Relaxed structures: Pnma YFeO3(001) on Fm-3m CeO2(110)

1 cell of YFeO3(001) on 2 of CeO2(110), with [100] along [001]; the film is strained by +1.3% and −3.0% in the plane and +0.8% along its normal. The learned potential PET-MAD placed the film on the substrate, for up to three pairs of terminations. DFT then relaxed up to 6 Å on each side of the interface, with the rest of the substrate held and the rest of the film rigid, and the same atoms of each slab alone.

The interface (20 Ce, 18 Fe, 94 O and 18 Y atoms), relaxed in r2SCAN+rVV10:
150
Lattice="0 5.4222 0 -7.6681 0 0 0 0 56" pbc="T T F"
O -3.834 1.415 7.065
O 0 1.415 7.065
O -3.843 3.987 7.069
O -0.008 3.987 7.069
Ce -5.75 2.706 7.193
Ce -1.916 2.706 7.193
Ce -3.833 5.419 8.829
Ce 0.001 5.419 8.829
O -5.748 1.36 8.94
O -1.915 1.36 8.94
O -5.751 4.057 8.94
O -1.917 4.057 8.94
O -3.833 1.354 10.857
O 0.001 1.354 10.857
Ce -5.751 2.711 10.9
Ce -1.917 2.711 10.9
O -3.835 4.06 10.855
O -0.001 4.06 10.855
Ce -3.834 0 12.765
Ce 0 0 12.765
O -5.751 1.355 12.765
O -1.917 1.355 12.765
O -5.751 4.067 12.765
O -1.917 4.067 12.765
O -3.834 1.355 14.682
O 0 1.355 14.682
Ce -5.751 2.711 14.682
Ce -1.917 2.711 14.682
O -3.834 4.067 14.682
O 0 4.067 14.682
Ce -3.834 0 16.599
Ce 0 0 16.599
O -5.751 1.355 16.599
O -1.917 1.355 16.599
O -5.751 4.067 16.599
O -1.917 4.067 16.599
O -3.834 1.355 18.516
O 0 1.355 18.516
Ce -5.751 2.711 18.516
Ce -1.917 2.711 18.516
O -3.834 4.067 18.516
O 0 4.067 18.516
O -5.751 1.357 20.431
O -5.751 4.065 20.445
O -1.917 4.067 20.396
Ce -3.828 5.415 20.414
Ce -0.005 5.415 20.414
O -1.917 1.349 20.462
O -3.775 4.038 22.303
O -0.057 4.037 22.303
O -7.633 1.332 22.392
O -3.868 1.332 22.392
Ce -5.75 2.727 22.374
Ce -1.916 2.709 22.403
O -5.75 4.275 23.916
O -1.916 4.171 24.198
Ce -7.65 5.388 24.172
Ce -3.85 5.388 24.172
O -1.916 1.51 24.43
O -5.75 1.447 24.629
O -7.451 4.018 26.037
O -4.048 4.019 26.037
Y -1.915 3.011 26.251
Y -5.749 2.656 26.681
O -1.915 5.328 26.829
Fe -3.797 0.089 27.275
Fe -0.033 0.089 27.276
O -5.749 0.459 27.468
O -3.435 1.945 27.778
O -0.395 1.945 27.779
O -5.75 3.094 28.944
O -3.599 4.693 28.894
O -0.231 4.694 28.896
Fe -7.652 2.883 29.533
Fe -3.845 2.884 29.534
Y -1.916 0.564 29.573
Y -5.748 5.241 29.775
O -1.914 2.716 30.133
O -7.236 1.308 30.648
O -4.262 1.31 30.644
O -7.222 3.951 31.264
O -4.277 3.953 31.261
O -1.921 5.417 31.691
Y -5.748 2.553 32.174
Fe -7.663 0.181 32.262
Fe -3.83 0.181 32.263
Y -1.911 3.231 32.352
O -5.737 0.366 32.833
O -3.404 1.835 33.287
O -0.417 1.797 33.299
O -3.403 4.546 33.884
O -0.415 4.51 33.874
O -5.737 3.074 34.34
Y -1.909 0.52 34.821
Fe -7.664 2.894 34.911
Fe -3.83 2.892 34.911
Y -5.748 5.264 34.997
O -1.921 2.707 35.481
O -4.255 1.239 35.934
O -7.243 1.275 35.944
O -7.242 3.987 36.522
O -4.256 3.951 36.532
O -1.921 5.417 36.985
Y -5.748 2.553 37.468
Fe -7.663 0.181 37.556
Fe -3.83 0.181 37.557
Y -1.911 3.231 37.646
O -5.737 0.366 38.127
O -3.404 1.835 38.581
O -0.417 1.797 38.593
O -3.403 4.546 39.178
O -0.415 4.51 39.168
O -5.737 3.074 39.633
Y -1.909 0.52 40.115
Fe -7.664 2.894 40.205
Fe -3.83 2.892 40.205
Y -5.748 5.264 40.291
O -1.921 2.707 40.775
O -4.255 1.239 41.228
O -7.243 1.275 41.239
O -7.242 3.987 41.816
O -4.256 3.951 41.826
O -1.921 5.417 42.279
Y -5.748 2.553 42.761
Fe -7.663 0.181 42.85
Fe -3.83 0.181 42.851
Y -1.911 3.231 42.94
O -5.737 0.366 43.421
O -3.404 1.835 43.875
O -0.417 1.797 43.887
O -3.377 4.521 44.436
O -0.443 4.506 44.431
O -5.747 3.098 44.936
Y -1.908 0.509 45.398
Fe -7.651 2.915 45.486
Fe -3.834 2.919 45.482
Y -5.742 5.267 45.619
O -1.906 2.694 46.036
O -7.306 1.249 46.396
O -4.176 1.251 46.392
O -7.265 4.019 47.109
O -4.223 4.02 47.101
O -1.909 5.32 47.863
Fe -3.858 0.338 48.047
Fe -7.621 0.337 48.051
Y -5.739 2.593 48.185
Y -1.903 3.023 48.188
O -5.738 0.295 48.534
O -3.653 1.988 48.972
O -0.157 1.984 48.978

The strained slab of Pnma YFeO3(001) alone (18 Fe, 54 O and 18 Y atoms), relaxed in r2SCAN+rVV10:
90
Lattice="0 5.4222 0 -7.6681 0 0 0 0 35.84" pbc="T T F"
O -7.508 3.735 6.489
O -3.986 3.736 6.486
O -1.913 0.048 6.902
Y -5.746 2.706 7.266
Y -1.914 3.147 7.277
Fe -3.786 5.42 7.374
Fe -0.04 5.419 7.376
O -5.748 0.436 7.593
O -3.409 1.757 8.364
O -0.42 1.756 8.367
O -3.466 4.533 9.047
O -0.363 4.534 9.049
O -5.749 3.089 9.39
Y -1.916 0.509 9.861
Fe -3.821 2.845 9.98
Fe -0.007 2.844 9.979
Y -5.747 5.252 10.041
O -1.914 2.669 10.555
O -7.203 1.237 11.018
O -4.294 1.238 11.014
O -7.219 3.938 11.59
O -4.281 3.941 11.587
O -1.921 5.39 12.051
Y -5.748 2.527 12.533
Fe -7.663 0.155 12.622
Fe -3.83 0.155 12.622
Y -1.911 3.204 12.712
O -5.737 0.34 13.192
O -3.405 1.809 13.647
O -0.418 1.771 13.659
O -3.403 4.519 14.243
O -0.415 4.484 14.234
O -5.737 3.048 14.699
Y -1.91 0.494 15.18
Fe -7.664 2.867 15.271
Fe -3.83 2.865 15.27
Y -5.748 5.238 15.356
O -1.921 2.68 15.841
O -7.243 1.248 16.304
O -4.255 1.213 16.294
O -4.257 3.924 16.891
O -7.242 3.96 16.881
O -1.921 5.39 17.345
Y -5.748 2.527 17.827
Fe -7.663 0.155 17.916
Fe -3.83 0.155 17.916
Y -1.911 3.204 18.006
O -5.737 0.34 18.486
O -3.405 1.809 18.941
O -0.418 1.771 18.953
O -3.403 4.519 19.538
O -0.415 4.484 19.528
O -5.737 3.048 19.993
Y -1.91 0.494 20.474
Fe -7.664 2.867 20.565
Fe -3.83 2.865 20.564
Y -5.748 5.238 20.65
O -1.921 2.68 21.135
O -7.243 1.248 21.598
O -4.255 1.213 21.588
O -4.257 3.924 22.185
O -7.242 3.96 22.175
O -1.921 5.39 22.639
Y -5.748 2.527 23.121
Fe -7.663 0.155 23.21
Fe -3.83 0.155 23.21
Y -1.911 3.204 23.3
O -5.737 0.34 23.78
O -3.405 1.809 24.235
O -0.418 1.771 24.247
O -3.377 4.494 24.796
O -0.443 4.48 24.791
O -5.747 3.071 25.295
Y -1.908 0.483 25.758
Fe -7.652 2.889 25.845
Fe -3.834 2.893 25.841
Y -5.742 5.24 25.979
O -1.906 2.667 26.396
O -7.306 1.223 26.756
O -4.176 1.224 26.752
O -7.265 3.992 27.469
O -4.223 3.993 27.46
O -1.909 5.294 28.223
Fe -7.621 0.311 28.411
Fe -3.858 0.312 28.406
Y -5.739 2.567 28.545
Y -1.903 2.997 28.547
O -5.738 0.269 28.893
O -3.653 1.961 29.331
O -0.157 1.958 29.338
